Relaxed surfaces of Zr6N5 (R-3m)

Miller indices refer to the conventional cell with roughly a = 3.2 Å, c = 47.5 Å. A slab's termination, or an adsorbate's site, needn't be the most stable one. Unless it was free, the lattice is the bulk crystal's, which may come from another functional.

A (0 1 -1 11) slab (25 N and 30 Zr atoms), relaxed in r2SCAN:
55
Lattice="3.2559 0 0 1.628 18.9003 0 0 0 25.1219" pbc="T T F"
Zr 1.628 12.933 7.545
N 3.257 11.453 7.573
N 3.258 5.05 7.838
N 3.257 8.21 7.773
Zr 1.629 9.826 7.826
N 3.256 1.835 7.929
Zr 1.629 6.624 7.974
N 1.629 17.533 7.96
Zr 1.629 0.232 8.13
Zr 1.629 3.441 8.068
Zr 3.257 16.006 8.136
Zr 3.257 11.552 9.916
N 1.63 9.939 9.973
N 1.629 6.725 10.14
Zr 3.257 8.346 10.127
Zr 3.256 5.071 10.197
N 1.628 0.272 10.313
Zr 3.257 1.909 10.278
N 1.629 3.482 10.258
Zr 1.628 17.522 10.321
Zr 1.628 14.304 10.4
N 3.256 15.917 10.386
Zr 1.63 9.966 12.278
N 3.257 8.384 12.421
Zr 1.628 3.546 12.528
N 3.256 5.176 12.506
Zr 1.629 6.803 12.473
Zr 1.628 0.321 12.593
N 3.256 1.933 12.561
Zr 3.255 15.965 12.649
N 1.627 17.591 12.616
N 1.627 14.383 12.701
Zr 3.254 12.802 12.844
N 1.628 6.85 14.736
Zr 3.256 8.464 14.722
Zr 3.255 1.958 14.844
N 1.628 3.595 14.809
Zr 3.256 5.245 14.801
N 1.627 0.385 14.864
Zr 1.628 17.697 14.925
Zr 1.627 14.421 14.995
N 3.255 16.042 14.982
N 3.254 12.828 15.149
Zr 1.627 11.216 15.206
Zr 1.627 3.635 16.991
Zr 1.627 6.761 16.986
Zr 1.627 0.426 17.054
Zr 3.254 16.144 17.148
N 3.255 2.032 17.193
N 3.255 5.234 17.162
Zr 3.255 12.941 17.296
N 1.627 14.558 17.349
N 1.626 17.717 17.284
N 1.627 11.315 17.549
Zr 3.255 9.834 17.577

A (0 1 -1 14) slab (25 N and 30 Zr atoms), relaxed in r2SCAN:
55
Lattice="3.2559 0 0 0 20.5786 0 0 0 24.8474" pbc="T T F"
Zr 0 7.267 7.549
N 1.628 8.805 7.523
Zr 0 10.382 7.842
N 1.628 11.99 7.813
Zr 0 13.58 8.134
N 1.628 15.2 8.082
Zr 0 16.749 8.411
N 1.628 18.349 8.401
N 1.628 1.003 8.548
Zr 0 19.947 8.64
Zr 0 2.474 8.677
Zr 1.628 5.324 9.579
N 0 6.92 9.701
Zr 1.628 8.515 9.849
N 0 10.165 10.003
Zr 1.628 11.803 10.157
N 0 13.37 10.312
Zr 1.628 14.963 10.431
N 0 16.609 10.58
Zr 1.628 18.219 10.757
N 0 19.806 10.81
Zr 1.628 0.831 10.903
Zr 0 3.512 11.727
N 1.628 5.113 11.823
Zr 0 6.712 11.948
N 1.628 8.337 12.13
Zr 0 9.967 12.282
N 1.628 11.564 12.424
Zr 0 13.16 12.566
N 1.628 14.79 12.717
Zr 0 16.415 12.9
N 1.628 18.014 13.024
Zr 0 19.615 13.121
Zr 1.628 1.718 13.944
N 0 3.321 14.037
Zr 1.628 4.908 14.09
N 0 6.518 14.267
Zr 1.628 8.164 14.417
N 0 9.758 14.535
Zr 1.628 11.324 14.691
N 0 12.962 14.844
Zr 1.628 14.612 14.998
N 0 16.207 15.146
Zr 1.628 17.803 15.268
Zr 0 0.074 16.17
Zr 0 3.18 16.207
N 1.628 1.546 16.299
N 1.628 4.779 16.446
Zr 0 6.378 16.436
Zr 0 9.547 16.713
N 1.628 7.927 16.766
N 1.628 11.137 17.035
Zr 0 12.746 17.005
N 1.628 14.322 17.324
Zr 0 15.86 17.298

A (01-18) slab (20 N and 24 Zr atoms), relaxed in r2SCAN:
44
Lattice="3.2559 0 0 0 17.5176 0 0 0 25.4891" pbc="T T F"
Zr 0 16.649 7.582
N 1.628 15.271 7.759
Zr 0 13.747 8.3
N 1.628 12.155 8.473
N 1.628 9.051 8.942
Zr 0 10.639 8.864
Zr 0 7.516 9.343
N 1.628 5.911 9.463
Zr 0 4.351 9.828
N 1.628 2.792 9.972
Zr 1.628 15.791 10.084
Zr 0 1.215 10.151
N 0 14.195 10.435
Zr 1.628 12.654 10.787
N 0 11.04 10.956
Zr 1.628 9.424 11.291
N 0 7.819 11.435
Zr 1.628 6.277 11.806
N 0 4.646 11.916
Zr 1.628 3.021 12.258
N 0 1.454 12.419
Zr 0 14.543 12.7
Zr 1.628 17.435 12.789
N 1.628 13.006 13.07
Zr 0 11.438 13.231
N 1.628 9.814 13.574
Zr 0 8.183 13.683
N 1.628 6.641 14.054
Zr 0 5.036 14.198
N 1.628 3.42 14.533
Zr 0 1.806 14.702
N 1.628 0.265 15.054
Zr 1.628 13.245 15.338
Zr 0 16.186 15.405
N 0 11.668 15.518
Zr 1.628 10.109 15.661
N 0 8.549 16.027
Zr 1.628 6.944 16.146
N 0 5.409 16.547
Zr 1.628 3.821 16.625
N 0 2.305 17.016
Zr 1.628 0.713 17.189
N 0 16.707 17.73
Zr 1.628 15.328 17.907
